Relaxed surfaces of AuInTe2 (I-42m)

Miller indices refer to the conventional cell with roughly a = 6.3 Å, c = 14.0 Å. A slab's termination, or an adsorbate's site, needn't be the most stable one. Unless it was free, the lattice is the bulk crystal's, which may come from another functional.

A (001) slab (4 Au, 4 In and 8 Te atoms), relaxed in r2SCAN:
16
Lattice="6.297 0 0 0 6.297 0 0 0 25.5359" pbc="T T F"
Au 0 0 7.291
Te 4.486 1.811 7.474
Te 1.811 4.486 7.474
In 3.148 0 9.237
In 0 3.148 9.237
Te 1.337 1.337 11
Te 4.96 4.96 11
Au 3.148 3.148 11.325
Au 3.148 3.148 14.211
Te 4.96 1.337 14.536
Te 1.337 4.96 14.536
In 3.148 0 16.299
In 0 3.148 16.299
Te 1.811 1.811 18.062
Te 4.486 4.486 18.062
Au 0 0 18.245

A (101) slab (6 Au, 6 In and 12 Te atoms), relaxed in r2SCAN:
24
Lattice="6.297 0 0 -3.1485 7.7138 0 0 0 30.5869" pbc="T T F"
Te 1.127 7.038 7.133
Te 1.821 2.436 8.575
In 0.491 4.924 8.673
Au 2.989 6.421 8.848
Au 0.029 1.326 10.072
Te -1.558 5.46 10.552
In 3.17 3.127 11.004
Te 4.544 0.819 11.889
Te 1.324 4.234 12.896
In -0.002 1.905 13.863
Te -1.328 7.479 14.369
Au 3.148 3.83 14.689
Au 3.148 6.457 15.898
Te 4.969 2.809 16.218
In 3.146 0.669 16.724
Te 1.324 6.054 17.691
Te 1.396 1.754 18.698
In 3.17 7.16 19.583
Te -1.558 4.828 20.035
Au 3.178 1.248 20.515
Au 2.989 3.866 21.739
In 0.491 5.363 21.914
Te 4.969 0.138 22.012
Te 1.127 3.249 23.454

A (110) slab (6 Au, 6 In and 12 Te atoms), relaxed in r2SCAN:
24
Lattice="8.3316 0 0 -3.5724 7.5269 0 0 0 28.3758" pbc="T T F"
Te 0.954 4.454 7.039
In -0.898 5.619 8.576
Au 3.739 2.683 9.457
Au 1.272 4.246 9.639
Te 2.261 0.608 9.864
Te 4.983 4.907 9.861
Te 6.681 0.823 11.609
In 6.41 3.638 11.984
In 0.45 7.39 11.985
Te 0.788 4.551 12.203
Au 6.978 0.637 14.188
Te 2.721 1.083 14.188
Te 4.749 4.287 14.188
Au -2.483 6.617 14.188
Te 0.788 4.551 16.173
In 6.41 3.638 16.392
In 0.45 7.39 16.391
Te 6.681 0.823 16.767
Te 2.261 0.608 18.512
Te 4.983 4.907 18.515
Au 1.272 4.246 18.736
Au 3.739 2.683 18.919
In -0.898 5.619 19.8
Te 0.954 4.454 21.337

A (105) slab (8 Au, 8 In and 16 Te atoms), relaxed in r2SCAN:
32
Lattice="6.297 0 0 -3.1485 17.2457 0 0 0 25.462" pbc="T T F"
Te -1.315 8.184 7.241
Au 3.191 6.415 7.766
Te 1.394 4.791 8.627
In 3.651 10.031 8.912
Te -1.966 12.627 9.066
In 0.03 7.098 9.533
Te 4.952 2.379 9.755
Au -0.136 11.032 10.014
Au 3.129 0.654 10.31
Te 1.609 9.187 10.675
In 3.137 4.282 10.851
Te -1.835 16.317 11.204
Te 4.458 6.686 11.653
In -0.011 1.444 12.106
Te 1.776 13.857 12.267
Au -0.04 5.177 12.748
Au -0.04 12.074 12.714
Te 1.774 3.392 13.193
In -0.013 15.803 13.352
Te -1.837 10.564 13.809
Te 4.46 0.93 14.251
In 3.137 12.967 14.61
Te 1.611 8.064 14.787
Au 3.13 16.598 15.148
Au -0.132 6.219 15.451
Te -1.346 14.871 15.706
In 0.03 10.15 15.932
Te 4.339 4.624 16.406
In 3.653 7.219 16.55
Te 1.393 12.46 16.833
Au 3.192 10.838 17.696
Te -1.318 9.067 18.225

A (103) slab (6 Au, 6 In and 12 Te atoms), relaxed in r2SCAN:
24
Lattice="6.297 0 0 -3.1485 11.7816 0 0 0 24.9755" pbc="T T F"
Te -1.331 9.318 7.224
Te 1.179 2.27 8.047
Au 3.178 7.701 8.12
In -2.651 11.484 8.462
Au 3.008 0.92 9.32
Te 1.378 6.3 9.307
In 0.027 8.755 9.692
Te 1.604 11.042 10.364
Te 4.936 4.177 10.911
In 3.137 6.281 11.578
Au 3.115 2.533 11.727
Te -1.838 8.802 11.856
Te 1.31 1.301 13.12
Au -0.034 7.57 13.249
In -0.011 3.822 13.398
Te 1.787 5.926 14.065
Te 1.604 10.842 14.611
In 3.176 1.348 15.283
Te 4.526 3.803 15.669
Au -0.141 9.183 15.655
In -2.651 10.401 16.513
Au 0.029 2.402 16.856
Te -1.97 7.833 16.928
Te 1.818 0.785 17.751

A (102) slab (10 Au, 10 In and 20 Te atoms), relaxed in r2SCAN:
40
Lattice="6.297 0 0 0 18.8935 0 0 0 26.4335" pbc="T T F"
Te 1.802 2.633 7.218
Te 1.143 7.449 7.151
In 0.483 4.992 8.021
Au 0.013 1.223 8.414
Au 2.993 6.352 8.623
Te 4.332 14.744 9.424
Te 4.979 9.915 9.511
In 3.157 2.551 9.753
Te 4.515 0.076 9.854
Te 4.738 4.922 9.963
In 3.669 12.289 10.304
Au 3.183 8.431 10.635
Au 6.172 13.672 10.924
Te 1.776 17.198 11.838
Te 1.294 3.022 11.863
In 0.049 9.903 12.022
In 6.272 0.496 12.087
Te 1.4 7.438 12.24
Te 1.632 12.255 12.265
Au 6.248 15.746 12.956
Au 3.099 2.101 13.478
Te 4.781 5.592 14.169
Te 4.549 10.409 14.194
In 3.123 17.351 14.346
In 3.197 7.944 14.412
Te 4.925 0.649 14.595
Te 4.443 14.825 14.57
Au 3.024 4.175 15.51
Au 0.034 9.416 15.798
In 0.521 5.558 16.13
Te 1.59 12.925 16.47
Te 1.366 17.771 16.58
In 0.008 15.296 16.681
Te 1.83 7.932 16.923
Te 1.184 3.103 17.009
Au 6.142 11.494 17.81
Au 3.161 16.624 18.02
In 3.631 12.854 18.412
Te 4.951 15.214 19.215
Te 4.292 10.398 19.282

A (305) slab (14 Au, 14 In and 28 Te atoms), relaxed in r2SCAN with the first 24 atoms held:
56
Lattice="6.297 0 0 -3.1485 26.3463 0 0 0 27.7693" pbc="T T F"
In 0 10.351 11.781
Te 1.814 12.56 11.762
Te 1.335 3.437 12.219
Te 1.335 7.856 12.184
Au 0 16.214 12.223
Au 3.148 21.426 12.18
In 0 0.942 12.622
Te -1.335 25.08 12.641
Te -1.335 20.088 13.445
In 3.148 17.879 13.464
Au 3.148 2.607 13.863
Te 4.483 10.965 13.902
Te -1.814 15.384 13.867
Au 3.148 23.742 13.906
Te 4.962 6.262 14.324
In 3.148 8.47 14.305
Te 4.962 1.269 15.128
In 0 25.407 15.147
Au 0 10.135 15.546
Au 3.148 4.923 15.589
Te 1.335 18.493 15.585
Te 1.335 22.912 15.55
Te 1.814 13.79 16.007
In 0 15.998 15.989
Te 1.184 7.388 7.109
Te 1.827 2.627 7.617
In 0.5 5.041 8.221
Au 3.015 6.446 8.708
Te 4.49 14.91 8.827
Au 0.036 1.321 8.921
Te 5.003 10.015 9.254
In 3.795 12.495 9.761
In 3.183 2.771 10.146
Te 4.764 5.152 10.175
Au 0.023 13.913 10.398
Te 4.536 0.304 10.451
Au 3.158 8.701 10.526
Te 1.347 22.442 10.576
Te 1.851 17.52 10.945
In 0.648 20.006 11.442
In 0.648 6.343 16.328
Te 1.851 8.829 16.824
Te 1.347 3.907 17.193
Au 3.158 17.648 17.243
Te -1.761 26.046 17.318
Au 0.023 12.437 17.372
Te -1.533 21.197 17.594
In 3.183 23.578 17.624
In 3.795 13.854 18.008
Te -1.294 16.334 18.515
Au 0.036 25.028 18.848
Te 4.49 11.44 18.942
Au 3.015 19.903 19.061
In 0.5 21.308 19.548
Te 1.827 23.722 20.153
Te 1.184 18.961 20.661

A (305) slab (20 Au, 20 In and 40 Te atoms), relaxed in r2SCAN with the first 20 atoms held:
80
Lattice="6.297 0 0 -3.1485 26.3463 0 0 0 32.8186" pbc="T T F"
Te 4.962 6.262 14.324
In 3.148 8.47 14.305
Te 4.962 1.269 15.128
In 0 25.407 15.147
Au 0 10.135 15.546
Au 3.148 4.923 15.589
Te 1.335 18.493 15.585
Te 1.335 22.912 15.55
Te 1.814 13.79 16.007
In 0 15.998 15.989
In 0 6.589 16.83
Te 1.814 8.797 16.811
Te 1.335 4.094 17.233
Au 3.148 17.663 17.23
Au 0 12.451 17.272
Te -1.814 26.021 17.269
Te -1.335 21.317 17.69
In 3.148 23.526 17.672
In 3.148 14.117 18.513
Te -1.335 16.325 18.494
Te 1.151 7.426 7.17
Te 1.821 2.646 7.637
In 0.493 5.056 8.253
Au 3.004 6.458 8.728
Au 0.036 1.324 8.934
Te 4.289 14.945 8.856
Te 4.971 10.152 9.275
In 3.639 12.557 9.913
In 3.184 2.756 10.165
Te 4.744 5.151 10.196
Au -0.152 13.972 10.405
Te 4.539 0.291 10.458
Au 3.179 8.743 10.492
Te 1.183 22.415 10.463
Te 1.836 17.647 10.966
In 0.506 20.061 11.58
In 0.023 10.291 11.797
Te 1.595 12.665 11.864
Te 1.393 7.843 12.146
Au 3.018 21.478 12.057
Te 1.31 3.405 12.224
Au 0.036 16.248 12.182
In 0.011 0.883 12.646
Te -1.317 25.05 12.629
In 3.175 17.823 13.49
Te -1.537 20.189 13.538
Te -1.757 15.368 13.837
Au 3.14 2.604 13.87
Te 4.479 10.952 13.89
Au 3.143 23.725 13.88
Te 4.479 11.634 18.928
Au 3.14 19.983 18.949
Au -0.005 25.208 18.938
Te 4.54 7.218 18.982
Te 4.76 2.398 19.281
In 3.175 4.764 19.329
In 0.011 21.703 20.173
Te 1.832 23.883 20.19
Au 0.036 6.338 20.637
Te 1.31 19.182 20.595
Te 1.393 14.744 20.672
Au 3.018 1.108 20.761
Te 1.595 9.922 20.954
In 0.023 12.296 21.021
In 0.506 2.526 21.238
Te 1.836 4.94 21.853
Au 3.179 13.844 22.326
Te 1.183 0.171 22.355
Au -0.152 8.615 22.414
Te -1.758 22.296 22.361
Te -1.553 17.436 22.623
In 3.184 19.831 22.654
In 3.639 10.029 22.906
Te -1.326 12.435 23.544
Au 0.036 21.262 23.885
Te 4.289 7.642 23.963
Au 3.004 16.128 24.091
In 0.493 17.53 24.566
Te 1.821 19.94 25.181
Te 1.151 15.16 25.648
